Relaxed structures from a DFT study of interstitial H in amorphous InGaZnO4 of low density (4.75 g/cm³)

They can include metastable forms and reference structures, such as a clean host or a free molecule. Learned potentials proposed many of the starting structures, and made any amorphous part.

A periodic cell (Ga24HIn24O96Zn24, charge -1), relaxed in HSE06:
169
Lattice="13.6523 0 0 0 13.6523 0 0 0 13.6523" pbc="T T T"
In 5.691 2.533 0.032
O 11.075 12.309 0.073
Zn 7.851 5.1 0.188
In 11.161 9.854 0.17
In 13.125 12.639 0.233
O 5.89 0.528 0.264
O 13.113 10.537 0.515
O 9.739 5.1 0.621
O 1.658 6.551 0.628
O 11.436 7.843 0.624
O 8.804 9.666 0.72
O 1.255 13.568 0.714
In 2.043 1.818 0.875
H 11.921 1.433 1.038
O 7.531 6.996 1.047
Zn 9.618 13.103 1.036
O 6.694 3.92 1.196
Ga 0.55 5.166 1.189
In 5.329 7.758 1.164
Ga 7.369 10.745 1.242
O 4.104 2.099 1.536
O 1.714 3.769 1.478
O 3.492 8.773 1.525
Zn 5.036 0.22 1.949
Ga 2.014 7.745 1.975
O 8.223 12.063 2.088
O 6.063 9.875 2.235
Ga 13.55 10.378 2.328
Zn 11.192 1.849 2.388
Ga 9.801 4.912 2.424
O 0.465 8.553 2.381
O 3.799 12.522 2.353
In 3.977 10.513 2.534
In 12.236 7.627 2.594
O 13.214 12.346 2.552
O 13.333 5.777 2.688
Zn 8.391 7.188 2.72
In 1.706 12.993 2.748
O 9.954 0.209 2.821
Ga 6.493 4.37 2.937
O 1.72 10.834 2.888
O 1.762 1.418 3.011
O 10.38 6.595 3.043
O 6.645 0.553 3.159
In 3.313 3.208 3.193
O 10.421 3.417 3.15
O 5.549 7.399 3.204
O 11.993 9.743 3.233
O 8.076 5.28 3.337
O 4.749 4.794 3.411
O 2.457 6.629 3.418
Ga 8.246 13.304 3.42
Zn 11.807 13.137 3.576
Zn 6.651 8.976 3.845
Ga 4.189 6.49 4.038
O 12.228 1.378 4.09
In 0.438 2.295 4.347
O 6.955 3.227 4.349
O 8.368 8.119 4.347
Ga 6.123 1.619 4.504
O 1.929 3.801 4.545
In 0.827 5.586 4.452
O 4.311 1.966 4.624
O 3.699 10.078 4.643
Ga 1.996 10.793 4.753
Zn 11.147 3.679 4.887
O 2.007 12.633 4.93
O 13.05 4.087 5.079
In 10.195 7.04 5.113
O 12.211 7.51 5.074
Zn 12.448 9.587 5.087
O 8.268 12.884 5.188
O 11.478 12.597 5.463
In 7.916 4.638 5.573
O 0.704 9.955 5.635
O 4.032 7.247 5.709
O 6.307 9.483 5.672
O 9.949 5.036 5.773
Ga 4.541 9.057 5.966
Ga 9.774 12.31 6.053
O 6.051 0.96 6.228
O 0.363 1.174 6.17
Zn 7.476 7.88 6.212
In 11.946 0.769 6.405
O 0.917 6.307 6.376
Ga 4.341 1.771 6.468
Ga 1.636 13.507 6.488
O 11.367 2.718 6.623
O 6.86 6.072 6.617
O 9.374 7.797 6.813
Zn 13.22 3.554 6.877
O 12.152 9.489 7.049
O 9.451 10.792 6.961
In 12.992 7.474 7.101
O 9.702 0.165 7.247
O 2.921 0.985 7.241
O 8.187 3.393 7.226
Zn 7.568 10.277 7.234
In 7.608 0.171 7.261
In 2.556 7.313 7.347
O 5.015 3.155 7.443
O 3.812 9.044 7.641
Zn 10.036 3.682 7.665
In 0.471 10.304 7.713
O 1.083 12.303 7.742
O 6.914 12.001 7.914
Ga 6.702 3.039 8.226
O 0.924 8.359 8.175
O 6.909 8.646 8.153
O 0.463 3.271 8.451
O 11.583 6.611 8.453
Ga 9.911 7.431 8.463
In 10.954 10.537 8.462
O 12.245 0.665 8.623
O 2.885 5.746 8.606
Zn 1.962 1.928 8.681
Zn 4.195 4.397 8.71
In 6.753 6.517 8.662
O 7.282 1.458 8.972
Zn 10.389 0.121 9.064
Zn 5.112 8.987 9.131
O 11.133 3.823 9.228
O 12.865 11.015 9.243
O 6.187 4.467 9.347
Zn 1.377 4.822 9.285
O 8.743 6.302 9.372
Zn 12.53 2.47 9.52
O 10.063 8.946 9.458
In 13.571 12.881 9.517
O 2.963 3.231 9.746
O 10.129 11.963 9.73
O 1.31 0.649 9.946
Ga 11.72 5.417 9.896
In 6.567 11.758 9.865
O 5.414 7.23 10.043
O 13.477 5.362 10.402
O 5.052 10.471 10.374
O 9.967 0.79 10.804
In 8.012 1.242 10.995
Ga 9.278 9.566 10.98
O 7.763 10.527 11.047
O 6.576 13.35 11.144
Zn 6.334 4.101 11.236
Ga 8.978 6.257 11.196
O 13.323 2.655 11.358
O 10.735 5.825 11.433
Ga 0.695 1.118 11.612
Ga 3.035 3.185 11.552
In 10.228 12.507 11.769
O 13.284 13.283 11.826
Ga 0.098 4.365 11.936
Zn 5.687 6.931 11.863
O 8.948 7.964 11.936
O 1.946 4.61 12.049
O 7.426 5.632 11.979
Zn 5.979 10.115 12.002
O 10.563 10.385 11.961
O 7.251 2.694 12.16
O 4.665 3.602 12.217
O 2.212 1.79 12.446
Ga 6.825 12.995 12.944
O 6.26 8.53 13.011
O 8.636 13.319 12.991
Zn 2.975 5.759 13.172
Zn 11.264 6.066 13.39
O 4.693 6.377 13.401
O 12.959 4.965 13.47
Ga 8.054 8.267 13.485
O 6.309 11.346 13.508

A periodic cell (Ga24HIn24O96Zn24, charge -1), relaxed in r2SCAN:
169
Lattice="13.6523 0 0 0 13.6523 0 0 0 13.6523" pbc="T T T"
In 10.93 9.552 0.037
O 0.734 0.38 0.07
O 5.895 0.533 0.249
Zn 7.884 5.122 0.188
O 11.029 13.424 0.188
In 12.885 12.646 0.283
O 1.726 6.514 0.603
O 11.48 7.685 0.629
O 12.726 10.587 0.567
O 9.756 5.028 0.674
In 2.051 1.861 0.79
O 8.8 9.627 0.833
Zn 9.272 13.609 0.863
O 7.543 7.005 1.063
O 6.698 3.944 1.175
Ga 0.595 5.168 1.188
In 5.376 7.764 1.152
Ga 7.403 10.812 1.21
O 4.093 2.109 1.535
O 1.795 3.799 1.476
O 3.518 8.772 1.491
Zn 4.897 0.237 1.854
Ga 2.052 7.726 1.936
O 8.207 12.232 1.946
O 3.632 12.508 2.134
O 0.458 8.54 2.152
O 6.09 9.96 2.234
Ga 13.531 10.329 2.273
O 9.064 1.015 2.479
Ga 9.848 4.923 2.479
In 3.988 10.511 2.509
O 13.33 12.345 2.5
In 12.267 7.579 2.619
O 13.371 5.747 2.7
Zn 8.385 7.192 2.743
O 1.578 1.321 2.834
Ga 6.515 4.338 2.928
O 1.71 10.758 2.946
In 1.715 12.934 2.925
Zn 10.632 1.698 3.134
In 3.318 3.289 3.145
O 10.372 6.638 3.077
O 5.569 7.46 3.216
O 6.247 0.389 3.257
O 10.71 3.576 3.267
O 12.085 9.707 3.316
Ga 7.979 13.422 3.315
O 4.776 4.835 3.399
O 8.101 5.245 3.367
O 2.461 6.663 3.437
Zn 6.689 9.03 3.829
H 10.345 12.237 3.824
Zn 11.94 12.729 3.8
Ga 4.212 6.532 4.039
O 12.151 1.084 4.073
In 0.328 2.259 4.254
O 6.92 3.164 4.334
O 1.851 3.743 4.445
O 8.378 8.13 4.37
Ga 5.951 1.623 4.526
In 0.821 5.579 4.496
O 3.77 10.088 4.63
O 4.153 2.026 4.696
Ga 2.05 10.714 4.809
O 2.028 12.58 5.016
Zn 11.191 3.934 5.083
O 12.306 7.391 5.07
Zn 12.556 9.499 5.122
O 8.268 13.058 5.084
O 13.101 4.024 5.181
In 10.222 7.139 5.164
In 7.919 4.624 5.571
O 4.071 7.245 5.73
O 6.343 9.514 5.655
O 0.808 9.828 5.701
Ga 9.872 12.299 5.689
O 11.77 12.393 5.849
O 9.925 5.154 5.855
Ga 4.593 9.052 5.975
O 0.358 1.192 6.116
Zn 7.513 7.902 6.231
O 5.963 0.965 6.254
O 0.983 6.252 6.435
In 11.941 0.706 6.52
Ga 4.271 1.803 6.552
O 11.371 2.687 6.639
O 6.908 6.088 6.626
Ga 1.612 13.521 6.552
O 9.418 10.86 6.729
Zn 13.325 3.333 6.941
O 9.42 7.922 6.875
O 12.184 9.385 7.012
O 9.76 0.109 7.114
In 7.646 0.152 7.115
O 8.219 3.341 7.198
In 13.036 7.394 7.168
Zn 7.585 10.301 7.185
O 2.887 0.969 7.358
O 5.035 3.197 7.449
In 2.599 7.309 7.401
O 3.83 9.07 7.638
Zn 10.029 3.554 7.767
In 0.489 10.276 7.751
O 6.905 12.009 7.833
O 1.07 12.308 7.794
O 6.914 8.667 8.124
Ga 6.726 3.002 8.219
In 10.944 10.653 8.173
O 0.951 8.328 8.251
O 11.59 6.658 8.541
O 0.491 3.108 8.568
Ga 9.968 7.603 8.55
O 12.211 0.649 8.684
Zn 4.252 4.421 8.747
O 2.897 5.721 8.664
In 6.832 6.531 8.682
O 7.317 1.399 8.905
Zn 1.974 1.76 8.939
Zn 10.283 0.082 8.963
Zn 5.154 8.991 9.117
O 12.773 10.985 9.167
O 11.159 3.782 9.265
O 6.272 4.469 9.339
Zn 1.405 4.721 9.285
O 8.806 6.47 9.455
O 10.149 9.174 9.463
In 13.491 12.841 9.572
Zn 12.503 2.396 9.665
O 3.044 3.181 9.733
In 6.406 11.846 9.77
O 10.08 11.918 9.761
Ga 11.722 5.393 9.922
O 5.43 7.229 10.029
O 1.305 0.476 10.203
O 13.491 5.254 10.403
O 4.987 10.463 10.353
O 9.992 0.977 10.608
Ga 9.453 10.318 10.744
O 7.688 10.591 10.875
In 7.981 1.211 10.968
O 6.361 13.432 11.064
Zn 6.443 4.195 11.242
Ga 9.082 6.486 11.278
O 13.341 2.534 11.479
Ga 3.126 3.185 11.539
O 10.776 5.804 11.475
O 12.841 13.151 11.664
Zn 5.697 6.927 11.847
In 10.613 12.987 11.809
Ga 0.651 0.951 11.886
Ga 0.138 4.273 11.947
Zn 6.045 10.09 11.906
O 1.98 4.577 12.038
O 7.508 5.758 12.001
O 7.287 2.734 12.134
O 9.243 8.135 12.101
O 4.731 3.735 12.21
O 10.477 10.839 12.187
O 2.404 1.767 12.406
O 8.53 13.485 12.712
Ga 6.74 13 12.824
O 6.297 8.54 12.974
Zn 3.049 5.681 13.161
Zn 11.288 5.92 13.407
O 4.735 6.38 13.4
O 6.351 11.333 13.432
O 13.001 4.879 13.493
Ga 8.074 8.274 13.463
In 5.72 2.551 13.634

A periodic cell (Ga24HIn24O96Zn24, charge -1), relaxed in HSE06:
169
Lattice="13.6523 0 0 0 13.6523 0 0 0 13.6523" pbc="T T T"
In 10.934 9.56 0.034
O 0.733 0.378 0.067
O 5.854 0.537 0.236
Zn 7.883 5.124 0.196
O 11.036 13.407 0.179
In 12.892 12.648 0.277
O 1.706 6.514 0.61
O 11.481 7.703 0.627
O 12.718 10.599 0.561
O 9.756 5.038 0.681
In 2.037 1.86 0.805
O 8.798 9.633 0.832
Zn 9.281 13.596 0.868
O 7.53 7.011 1.061
In 5.361 7.772 1.134
O 6.694 3.935 1.179
Ga 0.584 5.165 1.198
Ga 7.402 10.815 1.217
O 4.076 2.113 1.544
O 1.753 3.779 1.498
O 3.512 8.78 1.493
Zn 4.896 0.24 1.87
Ga 2.043 7.732 1.932
O 8.205 12.23 1.957
O 0.454 8.549 2.135
O 6.083 9.979 2.24
O 3.634 12.497 2.15
Ga 13.528 10.334 2.263
O 9.089 1.001 2.485
Ga 9.856 4.939 2.482
In 3.985 10.507 2.516
O 13.342 12.34 2.487
In 12.266 7.593 2.612
O 13.378 5.773 2.711
Zn 8.38 7.181 2.741
O 1.572 1.295 2.834
Ga 6.521 4.335 2.93
In 1.72 12.92 2.929
O 1.706 10.756 2.954
Zn 10.652 1.731 3.102
In 3.333 3.286 3.149
O 10.375 6.653 3.072
O 5.553 7.467 3.187
O 6.271 0.411 3.254
O 10.726 3.599 3.261
O 12.098 9.702 3.311
Ga 7.997 13.422 3.324
O 4.781 4.833 3.395
O 8.106 5.238 3.359
O 2.463 6.658 3.42
Zn 6.675 9.032 3.829
H 10.338 12.252 3.81
Zn 11.947 12.754 3.79
O 12.173 1.102 4.036
Ga 4.211 6.534 4.021
In 0.341 2.242 4.246
O 6.923 3.18 4.348
O 1.86 3.726 4.43
O 8.362 8.121 4.367
Ga 5.969 1.63 4.533
In 0.842 5.558 4.484
O 3.765 10.089 4.63
O 4.174 2.034 4.702
Ga 2.05 10.718 4.811
O 2.029 12.58 5.017
Zn 11.218 3.946 5.08
O 12.268 7.416 5.09
Zn 12.568 9.497 5.124
O 8.273 13.058 5.093
O 13.129 4.006 5.174
In 10.204 7.144 5.157
In 7.927 4.624 5.582
O 4.061 7.244 5.709
O 6.33 9.505 5.657
O 0.807 9.854 5.714
Ga 9.871 12.31 5.713
O 9.922 5.157 5.814
O 11.759 12.431 5.833
Ga 4.583 9.045 5.971
O 0.358 1.181 6.111
Zn 7.504 7.894 6.234
O 5.975 0.959 6.252
O 0.97 6.291 6.392
In 11.948 0.707 6.534
Ga 4.283 1.786 6.553
O 11.384 2.68 6.632
O 6.915 6.075 6.636
Ga 1.615 13.511 6.556
O 9.428 10.875 6.758
Zn 13.347 3.301 6.932
O 9.417 7.91 6.875
O 12.192 9.398 7.024
In 7.639 0.141 7.127
O 9.745 0.117 7.13
O 8.223 3.358 7.211
In 13.026 7.407 7.16
Zn 7.579 10.308 7.192
O 2.892 0.961 7.353
In 2.586 7.299 7.385
O 5.04 3.17 7.463
O 3.818 9.044 7.629
Zn 10.04 3.521 7.772
In 0.492 10.274 7.761
O 1.077 12.302 7.801
O 6.894 12.013 7.851
O 6.905 8.661 8.116
Ga 6.734 3.002 8.225
O 0.947 8.325 8.234
In 10.952 10.634 8.193
O 11.593 6.663 8.54
Ga 9.966 7.601 8.549
O 0.507 3.098 8.567
O 2.886 5.702 8.621
O 12.22 0.64 8.688
Zn 4.249 4.406 8.743
In 6.835 6.533 8.681
O 7.329 1.402 8.907
Zn 10.295 0.063 8.972
Zn 1.997 1.75 8.955
Zn 5.137 8.977 9.116
O 12.785 10.995 9.162
O 11.169 3.783 9.267
O 6.274 4.466 9.338
Zn 1.412 4.71 9.304
O 8.797 6.482 9.457
O 10.143 9.168 9.47
In 13.499 12.838 9.58
Zn 12.522 2.403 9.667
O 3.049 3.179 9.754
In 6.383 11.842 9.776
O 10.1 11.903 9.767
Ga 11.722 5.396 9.92
O 5.432 7.215 10.018
O 1.307 0.467 10.216
O 13.485 5.244 10.41
O 4.984 10.457 10.354
O 9.976 0.946 10.621
Ga 9.446 10.325 10.739
O 7.682 10.594 10.853
In 7.979 1.198 10.971
O 6.368 13.422 11.063
Zn 6.45 4.178 11.239
Ga 9.074 6.485 11.277
O 13.346 2.532 11.489
O 10.769 5.808 11.464
Ga 3.13 3.187 11.559
O 12.839 13.146 11.662
Zn 5.716 6.942 11.841
In 10.617 12.979 11.815
Ga 0.654 0.951 11.892
Zn 6.05 10.106 11.914
Ga 0.135 4.27 11.954
O 1.977 4.585 12.024
O 7.506 5.747 11.999
O 7.282 2.711 12.13
O 9.231 8.12 12.111
O 4.74 3.714 12.218
O 10.459 10.834 12.191
O 2.39 1.785 12.428
O 8.518 13.49 12.725
Ga 6.732 13.013 12.831
O 6.3 8.549 12.978
Zn 3.011 5.745 13.119
Zn 11.286 5.929 13.399
O 4.702 6.421 13.373
O 6.364 11.344 13.434
O 13.001 4.881 13.496
Ga 8.072 8.279 13.472
In 5.725 2.548 13.637

A periodic cell (Ga24HIn24O96Zn24, charge -1), relaxed in r2SCAN:
169
Lattice="13.6523 0 0 0 13.6523 0 0 0 13.6523" pbc="T T T"
O 6.103 0.531 0.248
Zn 7.847 5.076 0.16
In 11.062 9.66 0.217
H 11.985 2.195 0.29
In 12.568 12.973 0.439
O 9.729 5.033 0.638
O 1.671 6.526 0.604
O 11.479 7.699 0.636
O 12.786 10.73 0.597
In 1.957 1.8 0.735
O 8.823 9.553 0.805
O 7.511 6.965 1.048
Zn 9.925 12.928 1.001
O 12.154 1.629 1.054
O 6.685 3.907 1.167
Ga 0.565 5.147 1.177
In 5.324 7.739 1.16
Ga 7.428 10.736 1.242
O 4.09 2.022 1.433
O 1.798 3.783 1.398
O 3.486 8.778 1.49
Zn 5.045 0.196 1.812
Ga 1.999 7.752 1.931
O 8.37 12.053 2.009
O 0.433 8.599 2.215
O 6.075 9.93 2.235
O 3.741 12.536 2.224
Ga 13.511 10.432 2.287
Ga 9.755 4.962 2.452
In 3.973 10.509 2.517
Zn 11.021 1.915 2.557
In 12.262 7.603 2.636
O 13.322 12.463 2.567
O 13.341 5.737 2.686
Zn 8.355 7.245 2.721
O 9.966 0.237 2.811
O 1.651 1.357 2.818
Ga 6.465 4.372 2.903
O 1.708 10.816 2.922
In 1.753 12.969 2.92
In 3.307 3.218 3.048
O 6.594 0.506 3.102
O 10.342 6.644 3.051
O 5.531 7.445 3.221
O 10.332 3.503 3.291
O 4.712 4.825 3.336
O 8.02 5.321 3.348
O 12.018 9.772 3.272
Ga 8.237 13.319 3.322
O 2.424 6.68 3.423
Zn 11.801 13.12 3.565
Zn 6.642 9.016 3.843
Ga 4.166 6.51 4.03
O 12.188 1.355 4.109
In 0.396 2.295 4.265
O 6.896 3.206 4.308
Ga 6.038 1.596 4.427
O 1.905 3.759 4.421
O 8.363 8.164 4.357
In 0.824 5.575 4.47
O 4.212 1.942 4.552
O 3.718 10.051 4.631
Ga 2.011 10.728 4.795
Zn 11.159 3.816 4.979
O 12.252 7.47 5.03
O 2.067 12.588 5.012
In 10.192 7.108 5.135
Zn 12.447 9.591 5.104
O 8.215 12.847 5.091
O 13.076 4.067 5.151
O 11.467 12.537 5.417
In 7.915 4.637 5.527
O 4.035 7.223 5.727
O 6.303 9.499 5.67
O 0.719 9.892 5.668
O 9.932 5.119 5.825
Ga 4.551 9.032 5.979
Ga 9.733 12.29 5.952
O 0.353 1.179 6.106
O 5.953 0.935 6.153
Zn 7.488 7.892 6.215
In 11.9 0.765 6.342
Ga 4.259 1.784 6.423
O 0.946 6.28 6.398
Ga 1.599 13.518 6.534
O 11.342 2.729 6.63
O 6.875 6.085 6.599
Zn 13.257 3.394 6.927
O 9.387 7.88 6.851
O 9.409 10.786 6.892
O 12.125 9.436 7.02
In 7.549 0.165 7.149
O 9.657 0.173 7.117
In 12.996 7.43 7.108
O 8.182 3.368 7.174
Zn 7.535 10.278 7.197
O 2.887 0.985 7.297
O 4.985 3.2 7.332
In 2.56 7.305 7.393
Zn 10.008 3.642 7.707
O 3.813 9.049 7.655
In 0.446 10.284 7.743
O 0.983 12.319 7.754
O 6.898 11.999 7.868
Ga 6.66 3.056 8.14
O 6.894 8.655 8.139
O 0.908 8.334 8.216
In 10.898 10.544 8.388
O 12.18 0.66 8.534
O 0.443 3.122 8.541
O 11.576 6.582 8.469
Ga 9.93 7.463 8.496
O 2.849 5.71 8.643
Zn 4.169 4.375 8.659
In 6.744 6.529 8.653
Zn 10.296 0.132 8.93
O 7.182 1.448 8.873
Zn 1.93 1.756 8.883
Zn 5.138 9.041 9.142
O 12.785 10.948 9.23
O 11.099 3.764 9.264
O 6.172 4.474 9.294
Zn 1.36 4.72 9.277
O 8.742 6.343 9.389
O 10.14 8.966 9.526
In 13.399 12.864 9.524
Zn 12.463 2.374 9.626
O 3.005 3.16 9.7
O 10.054 11.982 9.684
Ga 11.705 5.363 9.9
In 6.686 11.768 9.853
O 5.394 7.259 10.036
O 1.226 0.485 10.151
O 13.46 5.258 10.401
O 5.089 10.534 10.363
O 9.979 0.958 10.619
In 8.015 1.351 10.845
Ga 9.385 9.689 11.032
O 7.759 10.421 11.003
Zn 6.342 4.185 11.198
Ga 9.008 6.329 11.21
O 6.764 13.351 11.155
O 13.276 2.529 11.47
Ga 3.077 3.177 11.51
O 10.738 5.791 11.45
In 10.549 12.734 11.633
O 12.65 13.258 11.574
Zn 5.633 6.944 11.848
Ga 0.584 0.915 11.85
Ga 0.109 4.258 11.933
O 1.949 4.588 12
O 7.437 5.709 11.98
O 9.087 8.028 11.997
Zn 6.005 10.14 11.987
O 7.276 2.762 12.094
O 10.55 10.593 12.118
O 4.693 3.685 12.187
O 2.326 1.77 12.356
Ga 7.109 13.007 12.946
O 6.249 8.542 13.005
O 8.939 13.263 12.994
Zn 2.991 5.67 13.173
Zn 11.273 5.954 13.396
O 4.688 6.361 13.396
O 12.964 4.866 13.479
Ga 8.031 8.229 13.464
O 6.46 11.372 13.469
O 0.752 0.221 13.624
In 5.704 2.516 13.608

A periodic cell (Ga24HIn24O96Zn24, charge -1), relaxed in HSE06:
169
Lattice="13.6523 0 0 0 13.6523 0 0 0 13.6523" pbc="T T T"
O 6.079 0.53 0.247
Zn 7.853 5.077 0.166
In 11.08 9.651 0.183
H 11.965 2.22 0.298
In 12.564 12.972 0.447
O 9.733 5.038 0.649
O 1.659 6.525 0.609
O 11.481 7.708 0.635
O 12.782 10.721 0.596
In 1.938 1.798 0.747
O 8.821 9.558 0.808
O 7.505 6.97 1.038
Zn 9.908 12.963 0.986
O 12.152 1.661 1.056
In 5.311 7.743 1.141
O 6.683 3.9 1.167
Ga 0.561 5.143 1.185
Ga 7.43 10.741 1.245
O 4.077 2.028 1.44
O 1.763 3.762 1.423
O 3.482 8.784 1.492
Zn 5.034 0.199 1.825
Ga 1.995 7.753 1.929
O 8.363 12.066 2.001
O 0.432 8.596 2.208
O 6.072 9.954 2.242
O 3.73 12.521 2.223
Ga 13.507 10.425 2.282
Ga 9.768 4.963 2.46
In 3.971 10.506 2.52
Zn 11.024 1.912 2.565
In 12.262 7.612 2.635
O 13.321 12.452 2.567
O 13.351 5.757 2.694
Zn 8.358 7.228 2.715
O 9.962 0.238 2.816
O 1.644 1.327 2.817
Ga 6.476 4.364 2.904
O 1.701 10.81 2.929
In 1.75 12.951 2.924
In 3.32 3.217 3.047
O 10.35 6.648 3.049
O 6.6 0.509 3.113
O 5.52 7.45 3.188
O 10.36 3.514 3.29
O 4.723 4.819 3.335
O 8.028 5.309 3.34
O 12.033 9.76 3.279
Ga 8.24 13.309 3.33
O 2.431 6.668 3.406
Zn 11.801 13.121 3.573
Zn 6.636 9.02 3.841
Ga 4.171 6.51 4.011
O 12.208 1.35 4.11
In 0.41 2.277 4.259
O 6.906 3.213 4.318
O 8.351 8.151 4.348
Ga 6.053 1.601 4.435
O 1.911 3.742 4.403
In 0.843 5.554 4.459
O 4.232 1.954 4.558
O 3.718 10.053 4.627
Ga 2.014 10.728 4.796
Zn 11.179 3.827 4.983
O 2.071 12.584 5.01
O 13.103 4.048 5.145
In 10.177 7.113 5.128
O 12.22 7.486 5.051
Zn 12.467 9.582 5.114
O 8.22 12.834 5.092
O 11.451 12.567 5.434
In 7.923 4.634 5.536
O 4.03 7.223 5.704
O 6.296 9.487 5.67
O 0.728 9.909 5.684
O 9.928 5.125 5.792
Ga 4.546 9.026 5.971
Ga 9.725 12.303 5.98
O 0.368 1.167 6.097
O 5.964 0.932 6.154
Zn 7.479 7.885 6.214
In 11.923 0.767 6.34
Ga 4.271 1.775 6.424
O 0.936 6.314 6.356
Ga 1.613 13.506 6.537
O 11.354 2.719 6.626
O 6.883 6.072 6.606
O 9.383 7.873 6.846
Zn 13.277 3.369 6.919
O 9.421 10.806 6.933
O 12.14 9.444 7.038
O 9.617 0.177 7.14
In 12.993 7.439 7.105
In 7.528 0.15 7.171
O 8.186 3.385 7.19
Zn 7.542 10.279 7.222
O 2.899 0.976 7.293
O 4.991 3.184 7.341
In 2.553 7.292 7.373
O 3.801 9.027 7.639
Zn 10.017 3.606 7.717
In 0.464 10.276 7.754
O 1.003 12.309 7.757
O 6.877 11.997 7.892
Ga 6.664 3.058 8.145
O 6.881 8.648 8.132
O 0.914 8.325 8.201
In 10.927 10.541 8.409
O 12.192 0.651 8.521
O 0.463 3.115 8.537
O 11.579 6.601 8.474
Ga 9.931 7.48 8.494
O 2.841 5.693 8.6
In 6.753 6.529 8.65
Zn 4.171 4.364 8.664
Zn 10.314 0.121 8.933
O 7.179 1.45 8.875
Zn 1.955 1.746 8.899
Zn 5.115 9.02 9.139
O 12.819 10.948 9.23
O 11.117 3.774 9.263
O 6.177 4.472 9.296
Zn 1.368 4.712 9.292
O 8.74 6.367 9.39
O 10.131 8.979 9.527
In 13.412 12.862 9.523
Zn 12.484 2.382 9.623
O 3.014 3.158 9.722
O 10.119 11.979 9.702
Ga 11.706 5.377 9.9
In 6.6 11.779 9.861
O 5.397 7.24 10.023
O 1.234 0.475 10.16
O 13.458 5.255 10.406
O 5.052 10.514 10.373
O 9.953 0.946 10.615
In 8.002 1.33 10.844
Ga 9.357 9.713 11.021
O 7.731 10.438 10.958
Zn 6.353 4.165 11.2
Ga 9.002 6.348 11.206
O 6.732 13.352 11.154
O 10.731 5.811 11.442
O 13.287 2.53 11.47
Ga 3.081 3.17 11.53
O 12.649 13.268 11.544
In 10.559 12.749 11.642
Zn 5.659 6.957 11.84
Ga 0.577 0.91 11.852
Ga 0.111 4.256 11.936
O 1.951 4.589 11.989
O 7.444 5.703 11.977
O 9.058 8.047 11.986
Zn 6.002 10.148 11.993
O 7.274 2.735 12.091
O 10.514 10.6 12.128
O 4.704 3.659 12.193
O 2.311 1.779 12.378
Ga 7.094 13.016 12.944
O 6.251 8.55 13.009
O 8.92 13.279 12.972
Zn 2.96 5.733 13.126
Zn 11.275 5.952 13.393
O 4.662 6.398 13.368
O 12.972 4.871 13.478
Ga 8.031 8.24 13.471
O 6.471 11.376 13.467
O 0.735 0.226 13.625
In 5.709 2.51 13.614
